Relaxed point defects in Ga10Se13 (R3)

Each is one defect in a periodic cell, named by the atoms that it adds and removes. Nearby atoms may have rearranged, and its site needn't be the most stable one. Unless it was free, the lattice is the bulk crystal's, which may come from another functional.

One Ga vacancy (Ga39Se52, charge +1), relaxed in r2SCAN+rVV10:
91
Lattice="-10.1199 0 0 -5.0599 -8.7641 0 -5.0599 -2.9214 28.2471" pbc="T T T"
Ga -10.681 -7.853 1.196
Ga -7.972 -5.352 1.266
Ga -11.521 -4.173 1.271
Ga -5.081 -2.884 1.356
Se -8.446 -7.608 2.109
Se -12.4 -6.337 2.068
Se -5.66 -5.122 2.074
Se -9.347 -3.561 2.197
Se -2.819 -2.368 2.17
Se -6.604 -1.056 2.326
Ga -11.896 -6.404 4.386
Ga -8.353 -7.481 4.541
Ga -5.792 -5.201 4.545
Ga -2.703 -2.746 4.548
Se -11.623 -9.11 4.666
Ga -9.267 -3.715 4.652
Se -6.136 -7.428 5.214
Se -13.592 -4.891 5.45
Se -10.77 -2.043 5.448
Se -7.066 -3.465 5.504
Se -4.302 -0.77 5.484
Se -9.908 -5.9 5.576
Se -10.985 -7.983 8.515
Se -7.332 -9.168 8.641
Se -5.136 -3.012 8.632
Se -8.802 -1.738 8.62
Se -14.52 -6.728 8.659
Se -11.568 -4.278 8.713
Se -8.216 -5.52 8.802
Ga -9.58 -9.593 9.535
Ga -13.024 -8.439 9.593
Ga -6.622 -7.02 9.623
Ga -13.694 -4.618 9.616
Ga -7.338 -3.496 9.575
Ga -10.996 -2.187 9.595
Se -9.49 -9.425 11.945
Se -12.981 -8.228 11.994
Se -6.712 -7.086 12.049
Se -13.619 -4.707 12.023
Se -7.475 -3.445 11.999
Se -10.832 -2.185 12.016
Ga -15.222 -8.741 12.87
Ga -5.773 -4.98 12.882
Ga -3.009 -2.446 12.851
Ga -6.594 -1.349 12.868
Ga -11.635 -10.098 15.31
Ga -15.212 -8.729 15.31
Ga -5.749 -4.956 15.321
Ga -13.112 -2.439 15.298
Se -12.972 -8.21 16.146
Se -6.692 -7.056 16.138
Se -10.813 -2.176 16.127
Se -9.452 -9.41 16.172
Se -13.599 -4.677 16.171
Se -7.455 -3.424 16.191
Ga -9.514 -9.524 18.604
Ga -12.946 -8.362 18.577
Ga -6.566 -6.965 18.568
Ga -13.659 -4.538 18.603
Ga -7.267 -3.438 18.618
Ga -10.946 -2.132 18.56
Se -13.803 -10.436 19.528
Se -17.391 -9.115 19.516
Se -10.857 -7.806 19.462
Se -14.463 -6.667 19.526
Se -8.09 -5.44 19.492
Se -11.507 -4.222 19.457
Se -5.089 -2.91 19.567
Se -15.231 -8.692 22.833
Se -8.743 -7.445 22.877
Se -12.349 -6.146 22.851
Se -9.395 -3.702 22.856
Se -13.17 -2.442 22.915
Se -11.497 -9.999 22.962
Se -5.798 -4.786 23.033
Ga -13.664 -10.324 23.756
Ga -17.408 -9.213 23.793
Ga -10.95 -7.896 23.827
Ga -14.58 -6.546 23.786
Ga -11.632 -3.988 23.761
Ga -7.899 -5.386 23.85
Se -13.589 -10.489 26.186
Se -17.573 -9.214 26.24
Se -14.499 -6.456 26.225
Se -11.793 -4.064 26.217
Se -10.808 -7.93 26.283
Se -7.95 -5.232 26.311
Ga -15.849 -10.77 27.014
Ga -13.107 -8.263 27.081
Ga -16.684 -7.115 27.077
Ga -10.226 -5.702 27.108

One Ga vacancy (Ga39Se52, charge -1), relaxed in r2SCAN+rVV10:
91
Lattice="-10.1199 0 0 -5.0599 -8.7641 0 -5.0599 -2.9214 28.2471" pbc="T T T"
Ga -5.053 -2.883 0.011
Ga -10.77 -7.86 1.188
Ga -8.012 -5.421 1.191
Ga -11.582 -4.304 1.185
Se -5.687 -4.99 1.72
Se -2.914 -2.43 1.72
Se -6.577 -1.287 1.72
Se -8.5 -7.643 2.043
Se -9.409 -3.612 2.033
Se -12.5 -6.379 2.054
Ga -5.833 -5.01 4.147
Ga -2.851 -2.545 4.147
Ga -6.505 -1.175 4.151
Ga -8.561 -7.472 4.432
Ga -12.303 -6.383 4.444
Ga -9.492 -3.701 4.422
Se -6.361 -7.091 5.141
Se -10.909 -1.978 5.146
Se -13.089 -8.454 5.199
Se -3.675 -4.581 5.245
Se -7.209 -3.279 5.229
Se -4.321 -0.879 5.238
Se -10.121 -5.852 5.417
Se -14.41 -6.691 8.643
Se -5.045 -2.922 8.639
Se -8.709 -1.694 8.631
Se -7.233 -9.129 8.657
Se -10.805 -7.822 8.744
Se -8.045 -5.443 8.706
Se -11.465 -4.246 8.743
Ga -9.465 -9.534 9.598
Ga -12.902 -8.395 9.59
Ga -6.515 -6.977 9.593
Ga -13.618 -4.563 9.581
Ga -7.234 -3.438 9.572
Ga -10.908 -2.146 9.607
Se -9.404 -9.447 12.036
Se -12.944 -8.239 12.031
Se -6.644 -7.064 12.037
Se -13.566 -4.704 12.018
Se -7.403 -3.438 12.01
Se -10.772 -2.176 12.052
Ga -15.181 -8.735 12.901
Ga -5.707 -4.976 12.902
Ga -13.057 -2.479 12.907
Ga -6.541 -1.344 12.902
Ga -11.604 -10.111 15.346
Ga -15.183 -8.735 15.342
Ga -5.71 -4.973 15.349
Ga -13.067 -2.479 15.351
Se -9.416 -9.45 16.226
Se -12.945 -8.234 16.204
Se -6.655 -7.068 16.189
Se -13.574 -4.704 16.239
Se -7.409 -3.439 16.24
Se -10.775 -2.178 16.187
Ga -12.918 -8.387 18.642
Ga -6.537 -6.983 18.633
Ga -10.917 -2.151 18.63
Ga -9.495 -9.551 18.667
Ga -13.638 -4.553 18.678
Ga -7.232 -3.458 18.681
Se -10.826 -7.818 19.501
Se -8.078 -5.46 19.52
Se -11.47 -4.254 19.488
Se -13.77 -10.463 19.594
Se -17.37 -9.137 19.574
Se -14.434 -6.689 19.591
Se -5.063 -2.929 19.653
Se -15.169 -8.765 22.845
Se -8.733 -7.494 22.99
Se -12.266 -6.191 23.006
Se -9.36 -3.796 22.997
Se -13.058 -2.59 23.01
Se -11.414 -10.003 23.096
Se -5.833 -4.888 23.096
Ga -13.606 -10.397 23.817
Ga -17.366 -9.289 23.8
Ga -14.541 -6.607 23.829
Ga -10.89 -7.921 24.091
Ga -7.895 -5.466 24.09
Ga -11.551 -4.082 24.072
Se -13.555 -10.563 26.204
Se -17.56 -9.297 26.188
Se -14.461 -6.528 26.218
Se -10.745 -7.902 26.519
Se -7.975 -5.346 26.516
Se -11.63 -4.2 26.5
Ga -15.829 -10.78 27.045
Ga -16.642 -7.217 27.045
Ga -13.067 -8.341 27.051

One Ga vacancy (Ga39Se52, charge -3), loosely relaxed in r2SCAN+rVV10:
91
Lattice="-10.1199 0 0 -5.0599 -8.7641 0 -5.0599 -2.9214 28.2471" pbc="T T T"
Ga -10.834 -8.071 1.42
Ga -8.048 -5.488 1.385
Ga -11.697 -4.385 1.435
Ga -5.211 -2.88 1.415
Se -5.747 -5.165 2.111
Se -2.889 -2.464 2.14
Se -8.55 -7.707 2.193
Se -9.48 -3.699 2.164
Se -6.746 -1.283 2.223
Se -12.518 -6.499 2.301
Ga -5.938 -5.106 4.61
Ga -9.384 -3.78 4.646
Ga -2.827 -2.468 4.63
Ga -8.552 -7.663 4.692
Ga -12.277 -6.39 4.755
Se -6.314 -7.315 5.292
Se -7.199 -3.277 5.344
Se -10.762 -2.004 5.322
Se -3.659 -4.607 5.48
Se -4.417 -0.917 5.451
Se -13 -8.469 5.581
Se -10.066 -5.918 5.582
Ga -12.736 -8.334 7.904
Se -14.436 -6.539 8.541
Se -8.679 -1.771 8.492
Se -7.182 -9.065 8.624
Se -4.997 -2.881 8.574
Se -11.406 -4.164 8.731
Se -8.051 -5.426 8.799
Se -10.759 -7.62 8.967
Ga -9.454 -9.49 9.464
Ga -13.553 -4.53 9.532
Ga -7.18 -3.386 9.515
Ga -6.452 -6.942 9.581
Ga -10.84 -2.045 9.567
Se -12.924 -8.221 11.778
Se -9.356 -9.38 11.936
Se -6.562 -7.035 12.035
Se -13.49 -4.659 11.982
Se -7.33 -3.352 11.969
Se -10.713 -2.121 12.019
Ga -11.613 -9.927 12.754
Ga -14.989 -8.667 12.796
Ga -5.649 -4.909 12.782
Ga -13.019 -2.396 12.779
Ga -11.543 -10.013 15.195
Ga -15.114 -8.681 15.219
Ga -5.658 -4.903 15.221
Ga -13.02 -2.394 15.223
Se -6.583 -7.002 16.107
Se -13.525 -4.624 16.149
Se -7.345 -3.354 16.134
Se -10.734 -2.118 16.115
Se -9.357 -9.371 16.152
Se -12.894 -8.171 16.159
Ga -6.492 -6.921 18.524
Ga -10.885 -2.107 18.529
Ga -9.449 -9.493 18.566
Ga -12.874 -8.346 18.562
Ga -13.597 -4.508 18.566
Ga -7.203 -3.394 18.551
Se -8.045 -5.399 19.41
Se -11.455 -4.189 19.446
Se -13.747 -10.421 19.511
Se -17.323 -9.075 19.482
Se -10.796 -7.815 19.499
Se -14.393 -6.639 19.505
Se -5.03 -2.883 19.536
Se -11.584 -10.099 22.908
Se -15.248 -8.817 22.902
Se -8.791 -7.581 22.893
Se -12.385 -6.244 22.929
Se -5.835 -5.002 22.939
Se -9.426 -3.828 22.906
Se -13.141 -2.57 22.885
Ga -17.447 -9.339 23.843
Ga -13.694 -10.464 23.858
Ga -10.997 -8.036 23.875
Ga -14.61 -6.67 23.9
Ga -7.915 -5.523 23.888
Ga -11.653 -4.096 23.894
Se -13.647 -10.611 26.248
Se -17.623 -9.348 26.237
Se -10.855 -8.074 26.271
Se -14.564 -6.604 26.303
Se -7.951 -5.39 26.286
Se -11.786 -4.192 26.286
Ga -15.914 -10.858 27.22
Ga -13.125 -8.398 27.195
Ga -16.763 -7.281 27.226
Ga -10.202 -5.871 27.22

One Ga vacancy (Ga39Se52, charge -2, atomic moments summing to 0.6 μB), loosely relaxed in r2SCAN+rVV10:
91
Lattice="-10.1199 0 0 -5.0599 -8.7641 0 -5.0599 -2.9214 28.2471" pbc="T T T"
Ga -7.999 -5.402 1.34
Ga -10.79 -8.041 1.418
Ga -11.608 -4.411 1.373
Ga -5.137 -2.913 1.4
Se -2.81 -2.481 2.033
Se -8.497 -7.634 2.121
Se -5.705 -5.174 2.119
Se -9.435 -3.629 2.151
Se -12.48 -6.485 2.302
Se -6.386 -1.247 2.613
Ga -2.837 -2.512 4.489
Ga -8.591 -7.569 4.583
Ga -5.972 -5.112 4.609
Ga -9.427 -3.721 4.634
Ga -12.316 -6.399 4.767
Se -4.557 -0.917 5.127
Se -6.377 -7.326 5.299
Se -10.842 -1.959 5.313
Se -3.69 -4.588 5.449
Se -7.233 -3.285 5.373
Se -13.069 -8.449 5.609
Se -10.094 -5.875 5.552
Ga -12.771 -8.32 7.977
Se -14.468 -6.531 8.519
Se -8.703 -1.76 8.466
Se -7.209 -9.069 8.649
Se -5.002 -2.845 8.606
Se -11.427 -4.163 8.734
Se -8.029 -5.404 8.762
Se -10.713 -7.62 8.861
Ga -13.573 -4.528 9.547
Ga -7.195 -3.367 9.529
Ga -9.467 -9.47 9.557
Ga -6.472 -6.937 9.601
Ga -10.851 -2.048 9.582
Se -12.938 -8.245 11.75
Se -9.364 -9.37 11.993
Se -6.572 -7.025 12.037
Se -13.506 -4.655 11.983
Se -7.337 -3.361 11.967
Se -10.727 -2.117 12.021
Ga -11.636 -9.931 12.779
Ga -14.995 -8.661 12.801
Ga -5.658 -4.908 12.816
Ga -13.021 -2.405 12.814
Ga -11.572 -10.027 15.219
Ga -15.119 -8.682 15.233
Ga -5.67 -4.91 15.256
Ga -13.027 -2.408 15.257
Se -6.606 -7.014 16.108
Se -7.368 -3.368 16.149
Se -10.736 -2.124 16.116
Se -9.38 -9.38 16.151
Se -12.898 -8.17 16.169
Se -13.529 -4.641 16.161
Ga -6.499 -6.933 18.528
Ga -10.886 -2.106 18.533
Ga -9.455 -9.501 18.566
Ga -12.887 -8.351 18.57
Ga -13.606 -4.516 18.577
Ga -7.209 -3.399 18.566
Se -8.038 -5.408 19.43
Se -11.458 -4.193 19.441
Se -13.751 -10.426 19.526
Se -17.332 -9.083 19.489
Se -10.806 -7.83 19.507
Se -14.404 -6.646 19.518
Se -5.034 -2.887 19.545
Se -15.231 -8.842 22.904
Se -8.769 -7.595 22.908
Se -12.362 -6.275 22.903
Se -9.403 -3.841 22.926
Se -13.132 -2.58 22.878
Se -11.552 -10.136 22.989
Se -5.832 -4.995 22.962
Ga -17.427 -9.36 23.843
Ga -11.645 -4.12 23.844
Ga -13.687 -10.474 23.885
Ga -10.973 -8.046 23.881
Ga -14.595 -6.68 23.857
Ga -7.904 -5.541 23.909
Se -13.65 -10.614 26.292
Se -17.613 -9.391 26.253
Se -10.84 -8.078 26.294
Se -14.559 -6.597 26.263
Se -7.958 -5.41 26.324
Se -11.801 -4.215 26.257
Ga -15.92 -10.921 27.21
Ga -13.127 -8.369 27.164
Ga -16.731 -7.314 27.181
Ga -10.233 -5.864 27.199

One Se vacancy (Ga40Se51, charge -2), loosely relaxed in r2SCAN+rVV10:
91
Lattice="-10.1199 0 0 -5.0599 -8.7641 0 -5.0599 -2.9214 28.2471" pbc="T T T"
Ga -10.791 -7.869 1.31
Ga -8.024 -5.395 1.328
Ga -11.618 -4.267 1.324
Ga -5.074 -2.887 1.291
Se -5.727 -5.088 2.123
Se -6.679 -1.215 2.09
Se -8.546 -7.619 2.2
Se -12.479 -6.348 2.226
Se -9.435 -3.614 2.202
Se -2.843 -2.387 2.151
Ga -6.564 -1.14 4.543
Ga -5.874 -5.07 4.587
Ga -2.815 -2.548 4.609
Ga -8.602 -7.475 4.663
Ga -12.297 -6.37 4.693
Ga -9.507 -3.711 4.667
Se -6.389 -7.222 5.338
Se -10.834 -1.945 5.416
Se -13.156 -8.39 5.454
Se -7.244 -3.277 5.508
Se -4.353 -0.862 5.525
Se -3.683 -4.607 5.565
Se -10.122 -5.847 5.658
Se -14.447 -6.783 8.625
Se -7.571 -4.961 8.59
Se -7.47 -9.164 8.669
Se -11.65 -4.216 8.74
Se -8.693 -1.771 8.651
Se -10.814 -7.695 8.852
Ga -6.607 -6.954 9.433
Ga -4.833 -1.052 9.383
Ga -12.963 -8.463 9.472
Ga -5.864 -3.392 9.469
Ga -10.927 -2.084 9.454
Ga -13.843 -4.566 9.652
Se -7.122 -3.423 11.678
Se -9.393 -9.496 11.913
Se -6.659 -7.046 11.946
Se -12.956 -8.287 11.969
Se -10.77 -2.217 11.959
Se -13.419 -4.84 12.152
Ga -15.217 -8.763 12.735
Ga -5.64 -4.984 12.79
Ga -13.062 -2.514 12.772
Ga -6.496 -1.384 12.775
Ga -11.634 -10.136 15.214
Ga -15.225 -8.748 15.194
Ga -5.746 -4.986 15.229
Ga -13.087 -2.478 15.216
Se -9.449 -9.452 16.144
Se -12.974 -8.248 16.107
Se -6.685 -7.079 16.129
Se -10.799 -2.188 16.117
Se -13.598 -4.707 16.165
Se -7.442 -3.456 16.181
Ga -9.502 -9.552 18.541
Ga -12.942 -8.394 18.506
Ga -6.544 -6.988 18.53
Ga -10.935 -2.153 18.518
Ga -13.649 -4.558 18.556
Ga -7.256 -3.455 18.578
Se -13.796 -10.458 19.51
Se -17.383 -9.136 19.497
Se -10.863 -7.864 19.454
Se -14.439 -6.696 19.503
Se -8.044 -5.457 19.508
Se -11.516 -4.22 19.474
Se -5.076 -2.93 19.547
Se -15.166 -8.759 22.846
Se -8.711 -7.529 22.846
Se -11.473 -10.08 22.946
Se -12.298 -6.204 22.871
Se -5.742 -4.905 22.94
Se -9.35 -3.761 22.857
Se -13.095 -2.515 22.896
Ga -13.621 -10.399 23.798
Ga -17.357 -9.278 23.779
Ga -10.912 -7.984 23.821
Ga -14.527 -6.61 23.816
Ga -7.839 -5.465 23.8
Ga -11.576 -4.05 23.804
Se -13.57 -10.537 26.226
Se -17.529 -9.27 26.205
Se -14.47 -6.519 26.246
Se -7.882 -5.313 26.232
Se -11.705 -4.128 26.238
Se -10.782 -8.012 26.257
Ga -15.834 -10.798 27.115
Ga -13.066 -8.313 27.134
Ga -16.665 -7.184 27.128
Ga -10.122 -5.804 27.105

One Se vacancy (Ga40Se51, charge -1, atomic moments summing to 0.6 μB), relaxed in r2SCAN+rVV10:
91
Lattice="-10.1199 0 0 -5.0599 -8.7641 0 -5.0599 -2.9214 28.2471" pbc="T T T"
Ga -10.789 -7.875 1.282
Ga -8.025 -5.394 1.286
Ga -11.618 -4.262 1.283
Ga -5.076 -2.886 1.271
Se -5.726 -5.097 2.091
Se -2.839 -2.379 2.117
Se -6.678 -1.214 2.084
Se -8.537 -7.618 2.167
Se -12.482 -6.346 2.182
Se -9.431 -3.603 2.154
Ga -5.871 -5.069 4.534
Ga -6.552 -1.132 4.522
Ga -8.596 -7.477 4.61
Ga -12.302 -6.364 4.628
Ga -9.501 -3.701 4.597
Ga -2.806 -2.537 4.556
Se -6.405 -7.196 5.347
Se -13.146 -8.379 5.429
Se -10.826 -1.945 5.382
Se -3.679 -4.599 5.508
Se -7.243 -3.278 5.464
Se -4.339 -0.86 5.5
Se -10.124 -5.84 5.582
Se -14.45 -6.758 8.632
Se -7.653 -5.095 8.632
Se -7.355 -9.227 8.711
Se -11.688 -4.179 8.688
Se -8.561 -1.776 8.698
Se -10.74 -7.798 8.814
Ga -12.912 -8.409 9.524
Ga -6.584 -7.007 9.515
Ga -6.224 -3.315 9.493
Ga -4.669 -1.058 9.519
Ga -3.775 -4.481 9.57
Ga -10.828 -2.156 9.551
Se -7.215 -3.428 11.79
Se -9.39 -9.491 11.97
Se -12.928 -8.252 12
Se -6.654 -7.071 11.991
Se -13.513 -4.763 12.024
Se -10.739 -2.234 12.022
Ga -15.182 -8.761 12.79
Ga -5.677 -4.986 12.841
Ga -13.044 -2.51 12.831
Ga -6.515 -1.372 12.836
Ga -15.203 -8.748 15.239
Ga -11.627 -10.127 15.267
Ga -5.728 -4.989 15.277
Ga -13.078 -2.49 15.269
Se -12.964 -8.245 16.137
Se -6.677 -7.084 16.132
Se -10.789 -2.188 16.131
Se -9.435 -9.457 16.16
Se -13.586 -4.715 16.186
Se -7.433 -3.457 16.185
Ga -12.941 -8.394 18.548
Ga -6.549 -6.993 18.546
Ga -10.934 -2.157 18.544
Ga -9.501 -9.557 18.572
Ga -13.652 -4.564 18.594
Ga -7.259 -3.463 18.597
Se -13.793 -10.464 19.523
Se -17.381 -9.14 19.506
Se -10.852 -7.852 19.453
Se -14.448 -6.699 19.522
Se -8.067 -5.466 19.49
Se -11.505 -4.237 19.467
Se -5.082 -2.935 19.561
Se -15.174 -8.757 22.837
Se -8.713 -7.525 22.837
Se -9.359 -3.76 22.846
Se -11.48 -10.076 22.932
Se -12.306 -6.204 22.861
Se -5.751 -4.896 22.93
Se -13.101 -2.512 22.88
Ga -13.628 -10.398 23.784
Ga -17.365 -9.277 23.77
Ga -10.915 -7.981 23.809
Ga -14.537 -6.607 23.802
Ga -7.845 -5.46 23.792
Ga -11.586 -4.049 23.792
Se -13.575 -10.541 26.21
Se -17.543 -9.275 26.196
Se -10.786 -8.01 26.243
Se -14.475 -6.507 26.23
Se -7.888 -5.305 26.223
Se -11.718 -4.131 26.225
Ga -15.84 -10.802 27.088
Ga -13.075 -8.311 27.094
Ga -16.67 -7.183 27.089
Ga -10.129 -5.801 27.084

One interstitial Ga atom (Ga41Se52, charge -1), relaxed in r2SCAN+rVV10:
93
Lattice="-10.1199 0 0 -5.0599 -8.7641 0 -5.0599 -2.9214 28.2471" pbc="T T T"
Ga -10.744 -7.868 1.232
Ga -8.046 -5.392 1.242
Ga -11.629 -4.296 1.239
Ga -5.044 -2.913 1.233
Se -5.729 -5.114 2.046
Se -8.491 -7.634 2.127
Se -12.481 -6.387 2.134
Se -9.446 -3.604 2.124
Se -2.82 -2.396 2.108
Se -6.634 -1.223 2.052
Ga -5.878 -5.06 4.477
Ga -2.815 -2.508 4.537
Ga -6.551 -1.128 4.486
Ga -8.586 -7.468 4.551
Ga -12.319 -6.368 4.562
Ga -9.515 -3.678 4.553
Se -13.148 -8.379 5.411
Se -6.415 -7.167 5.36
Se -7.256 -3.279 5.446
Se -10.849 -1.97 5.445
Se -10.136 -5.843 5.512
Se -3.674 -4.6 5.458
Se -4.339 -0.824 5.487
Se -7.234 -9.119 8.673
Se -14.407 -6.681 8.676
Se -8.035 -5.435 8.713
Se -5.047 -2.916 8.678
Se -8.694 -1.679 8.672
Se -10.802 -7.81 8.769
Se -11.471 -4.233 8.772
Ga -9.458 -9.522 9.628
Ga -12.894 -8.375 9.635
Ga -6.515 -6.972 9.626
Ga -13.62 -4.559 9.621
Ga -7.238 -3.438 9.608
Ga -10.904 -2.129 9.631
Se -13.553 -4.715 12.042
Se -7.412 -3.456 12.029
Se -9.402 -9.445 12.054
Se -12.931 -8.244 12.064
Se -6.637 -7.075 12.06
Se -10.767 -2.191 12.063
Ga -15.174 -8.754 12.911
Ga -5.699 -4.978 12.912
Ga -13.059 -2.48 12.913
Ga -6.529 -1.37 12.916
Ga -11.621 -10.13 15.346
Ga -15.19 -8.763 15.34
Ga -13.086 -2.48 15.343
Ga -5.703 -4.978 15.351
Se -9.431 -9.45 16.219
Se -12.954 -8.244 16.199
Se -6.646 -7.078 16.193
Se -13.565 -4.713 16.235
Se -7.418 -3.464 16.242
Se -10.778 -2.215 16.157
Ga -9.49 -9.541 18.646
Ga -12.92 -8.368 18.629
Ga -6.535 -6.986 18.631
Ga -10.916 -2.162 18.59
Ga -13.631 -4.566 18.664
Ga -7.238 -3.461 18.669
Se -10.823 -7.832 19.527
Se -11.462 -4.263 19.487
Se -13.771 -10.459 19.565
Se -17.361 -9.154 19.562
Se -14.433 -6.686 19.611
Se -8.041 -5.455 19.58
Se -5.056 -2.928 19.61
Se -15.224 -8.722 22.704
Se -12.343 -6.242 22.685
Se -9.344 -3.774 22.702
Se -8.66 -7.49 22.766
Se -13.116 -2.502 22.816
Se -11.446 -10.041 22.874
Se -5.72 -4.863 22.916
Ga -13.671 -10.395 23.716
Ga -17.357 -9.244 23.727
Ga -11.56 -4.12 23.724
Ga -10.883 -7.9 23.756
Ga -14.501 -6.647 23.751
Ga -7.873 -5.414 23.76
Ga -5.016 -2.856 24.799
Se -17.497 -9.337 26.134
Se -13.506 -10.59 26.165
Se -10.746 -8.037 26.186
Se -14.447 -6.577 26.168
Se -7.838 -5.333 26.179
Se -11.644 -4.182 26.181
Ga -15.766 -10.845 27.052
Ga -13.034 -8.367 27.071
Ga -16.64 -7.246 27.062
Ga -10.074 -5.852 27.065

One interstitial Ga atom (Ga41Se52, charge -2, atomic moments summing to 0.5 μB), relaxed in r2SCAN+rVV10:
93
Lattice="-10.1199 0 0 -5.0599 -8.7641 0 -5.0599 -2.9214 28.2471" pbc="T T T"
Ga -10.745 -7.865 1.23
Ga -8.063 -5.398 1.233
Ga -11.64 -4.307 1.233
Ga -5.046 -2.923 1.231
Se -5.739 -5.122 2.046
Se -8.494 -7.641 2.131
Se -12.49 -6.399 2.132
Se -9.455 -3.605 2.119
Se -2.824 -2.397 2.118
Se -6.626 -1.227 2.06
Ga -5.875 -5.051 4.477
Ga -9.51 -3.673 4.548
Ga -2.817 -2.5 4.541
Ga -6.546 -1.13 4.492
Ga -8.587 -7.472 4.554
Ga -12.315 -6.368 4.558
Se -13.136 -8.374 5.426
Se -6.418 -7.16 5.365
Se -10.133 -5.842 5.51
Se -3.667 -4.602 5.463
Se -7.258 -3.277 5.464
Se -10.848 -1.975 5.458
Se -4.337 -0.82 5.51
Se -7.225 -9.116 8.656
Se -14.394 -6.675 8.66
Se -8.015 -5.429 8.692
Se -5.038 -2.911 8.679
Se -8.682 -1.673 8.664
Se -10.789 -7.804 8.761
Se -11.462 -4.229 8.771
Ga -9.444 -9.513 9.629
Ga -12.884 -8.366 9.633
Ga -6.504 -6.971 9.626
Ga -13.612 -4.558 9.617
Ga -7.233 -3.433 9.601
Ga -10.894 -2.121 9.631
Se -13.552 -4.714 12.039
Se -7.418 -3.467 12.021
Se -9.412 -9.449 12.056
Se -12.936 -8.26 12.062
Se -6.619 -7.074 12.061
Se -10.774 -2.2 12.063
Ga -15.177 -8.771 12.92
Ga -5.693 -4.964 12.92
Ga -13.072 -2.479 12.927
Ga -6.532 -1.393 12.929
Ga -11.636 -10.151 15.346
Ga -15.196 -8.78 15.337
Ga -5.706 -4.968 15.349
Ga -13.118 -2.487 15.344
Se -9.453 -9.46 16.233
Se -12.966 -8.264 16.219
Se -6.639 -7.083 16.184
Se -13.574 -4.723 16.246
Se -7.433 -3.477 16.249
Se -10.801 -2.222 16.159
Ga -6.533 -6.989 18.629
Ga -10.923 -2.161 18.595
Ga -9.495 -9.537 18.664
Ga -12.927 -8.354 18.653
Ga -13.633 -4.574 18.676
Ga -7.24 -3.462 18.677
Se -11.465 -4.264 19.494
Se -13.774 -10.46 19.572
Se -17.366 -9.154 19.582
Se -10.83 -7.84 19.571
Se -14.443 -6.678 19.647
Se -8.052 -5.459 19.573
Se -5.057 -2.933 19.62
Se -15.183 -8.713 22.72
Se -8.645 -7.485 22.737
Se -12.307 -6.214 22.67
Se -9.335 -3.739 22.676
Se -13.093 -2.498 22.804
Se -11.457 -10.077 22.855
Se -5.71 -4.832 22.862
Ga -13.67 -10.397 23.716
Ga -17.346 -9.23 23.711
Ga -10.877 -7.921 23.74
Ga -14.481 -6.601 23.735
Ga -7.863 -5.399 23.737
Ga -11.54 -4.106 23.719
Ga -5.018 -2.868 24.763
Se -17.502 -9.335 26.127
Se -13.527 -10.581 26.159
Se -10.765 -8.037 26.191
Se -14.463 -6.578 26.166
Se -7.846 -5.349 26.171
Se -11.635 -4.18 26.179
Ga -15.782 -10.832 27.056
Ga -13.054 -8.356 27.073
Ga -16.644 -7.257 27.071
Ga -10.074 -5.861 27.07

One interstitial Se atom (Ga40Se53, charge +2), loosely relaxed in r2SCAN+rVV10:
93
Lattice="-10.1199 0 0 -5.0599 -8.7641 0 -5.0599 -2.9214 28.2471" pbc="T T T"
Ga -10.537 -7.818 1.112
Ga -7.769 -5.308 1.074
Ga -11.416 -4.195 1.088
Ga -4.876 -2.791 1.132
Se -9.176 -3.448 1.843
Se -8.221 -7.577 1.901
Se -12.29 -6.32 2.024
Se -5.478 -5.016 1.953
Se -2.592 -2.295 1.952
Se -6.435 -1.088 2.107
Ga -9.097 -3.399 4.232
Ga -8.14 -7.42 4.284
Ga -2.425 -2.423 4.341
Ga -11.966 -6.093 4.358
Ga -5.527 -4.957 4.36
Ga -6.06 -1.085 4.469
Se -9.689 -5.653 5.054
Se -6.052 -7.053 5.279
Se -10.461 -1.815 5.251
Se -3.329 -4.463 5.381
Se -6.927 -3.174 5.357
Se -3.872 -0.732 5.37
Se -12.438 -8.125 5.748
Se -10.761 -7.147 7.248
Se -8.166 -5.5 8.587
Se -7.492 -9.201 8.761
Se -14.652 -6.794 8.766
Se -11.743 -4.245 8.787
Se -5.307 -3.015 8.755
Se -8.934 -1.752 8.757
Se -11.056 -7.869 9.517
Ga -6.79 -7.051 9.721
Ga -13.851 -4.655 9.719
Ga -7.518 -3.54 9.72
Ga -11.158 -2.203 9.755
Ga -13.374 -8.508 9.912
Ga -4.526 -1.025 9.856
Se -6.937 -7.157 12.125
Se -13.792 -4.849 12.11
Se -7.686 -3.603 12.114
Se -9.633 -9.615 12.234
Se -10.987 -2.29 12.153
Se -13.213 -8.357 12.276
Ga -5.939 -5.099 13.027
Ga -15.51 -8.842 13.064
Ga -3.12 -2.66 13.065
Ga -6.804 -1.531 13.056
Ga -11.817 -10.253 15.486
Ga -15.433 -8.84 15.492
Ga -5.906 -5.087 15.479
Ga -13.238 -2.63 15.487
Se -9.595 -9.568 16.235
Se -13.154 -8.333 16.219
Se -6.881 -7.16 16.306
Se -13.752 -4.852 16.314
Se -7.619 -3.574 16.346
Se -10.943 -2.308 16.263
Ga -9.629 -9.609 18.68
Ga -13.056 -8.442 18.662
Ga -6.685 -7.057 18.739
Ga -13.779 -4.634 18.749
Ga -11.054 -2.237 18.705
Ga -7.382 -3.534 18.776
Se -10.934 -7.807 19.393
Se -11.597 -4.352 19.529
Se -13.9 -10.507 19.629
Se -17.515 -9.225 19.618
Se -14.566 -6.772 19.644
Se -8.193 -5.525 19.666
Se -5.195 -2.977 19.669
Se -11.38 -10.046 22.849
Se -15.109 -8.747 22.771
Se -8.614 -7.499 22.751
Se -12.219 -6.177 22.763
Se -9.291 -3.738 22.775
Se -5.661 -4.848 22.855
Se -13.083 -2.5 22.87
Ga -13.534 -10.376 23.67
Ga -17.298 -9.262 23.694
Ga -10.818 -7.94 23.689
Ga -14.453 -6.581 23.675
Ga -7.758 -5.43 23.685
Ga -11.519 -4.025 23.7
Se -13.432 -10.508 26.1
Se -17.448 -9.25 26.134
Se -10.625 -7.952 26.128
Se -14.348 -6.471 26.104
Se -7.752 -5.243 26.126
Se -11.625 -4.09 26.154
Ga -15.701 -10.765 26.921
Ga -12.914 -8.264 26.901
Ga -16.544 -7.149 26.906
Ga -10.001 -5.729 26.934
